Relaxed structures: Lu3CuO6

In Lu3CuO6, a fraction x of the Lu atoms was replaced by Sc. Every composition used one cell of 10 atoms with 3 of these sites, and the atoms and the lattice relaxed.

Lu3CuO6 (P-1), relaxed in HSE06 (VASP):
{"group": "P-1", "cell": {"a": 3.482, "b": 5.334, "c": 6.819, "alpha": 90.3, "beta": 102.08, "gamma": 91.79}, "sites": [["Cu", "1b", 0, 0, 0.5], ["Lu", "1a", 0, 0, 0], ["Lu", "2i", 0.3916, 0.4662, 0.7313], ["O", "2i", 0.1218, 0.8118, 0.2977], ["O", "2i", 0.1539, 0.2996, 0.3949], ["O", "2i", 0.4749, 0.7416, 0.9734]]}

Lu2ScCuO6 (P-1), relaxed in PBEsol (GPAW):
{"group": "P-1", "cell": {"a": 3.347, "b": 5.237, "c": 6.793, "alpha": 88.73, "beta": 78.27, "gamma": 88.47}, "sites": [["Cu", "1b", 0, 0, 0.5], ["Lu", "2i", 0.3919, 0.5373, 0.2653], ["O", "2i", 0.1231, 0.1748, 0.7138], ["O", "2i", 0.1645, 0.688, 0.5974], ["O", "2i", 0.4707, 0.2493, 0.0329], ["Sc", "1a", 0, 0, 0]]}

LuSc2CuO6 (P-1), relaxed in PBEsol (GPAW):
{"group": "P-1", "cell": {"a": 3.375, "b": 5.212, "c": 6.52, "alpha": 91.59, "beta": 102.92, "gamma": 92.24}, "sites": [["Cu", "1b", 0, 0, 0.5], ["Lu", "1a", 0, 0, 0], ["O", "2i", 0.1361, 0.7944, 0.2959], ["O", "2i", 0.1575, 0.3075, 0.3889], ["O", "2i", 0.4729, 0.7337, 0.9723], ["Sc", "2i", 0.3817, 0.4668, 0.7317]]}

LuSc2CuO6 (P-1), relaxed in r2SCAN (VASP):
{"group": "P-1", "cell": {"a": 3.393, "b": 5.233, "c": 6.57, "alpha": 91.7, "beta": 102.77, "gamma": 92.13}, "sites": [["Cu", "1b", 0, 0, 0.5], ["Lu", "1a", 0, 0, 0], ["O", "2i", 0.1319, 0.7965, 0.2964], ["O", "2i", 0.1573, 0.3044, 0.3899], ["O", "2i", 0.4728, 0.7339, 0.9713], ["Sc", "2i", 0.3828, 0.4671, 0.7316]]}

Sc3CuO6 (P-1), relaxed in r2SCAN (VASP):
{"group": "P-1", "cell": {"a": 3.268, "b": 5.153, "c": 6.624, "alpha": 89.48, "beta": 77.88, "gamma": 88.01}, "sites": [["Cu", "1b", 0, 0, 0.5], ["O", "2i", 0.1267, 0.1858, 0.712], ["O", "2i", 0.1658, 0.6854, 0.6003], ["O", "2i", 0.4685, 0.2578, 0.0358], ["Sc", "1a", 0, 0, 0], ["Sc", "2i", 0.3863, 0.5344, 0.2659]]}
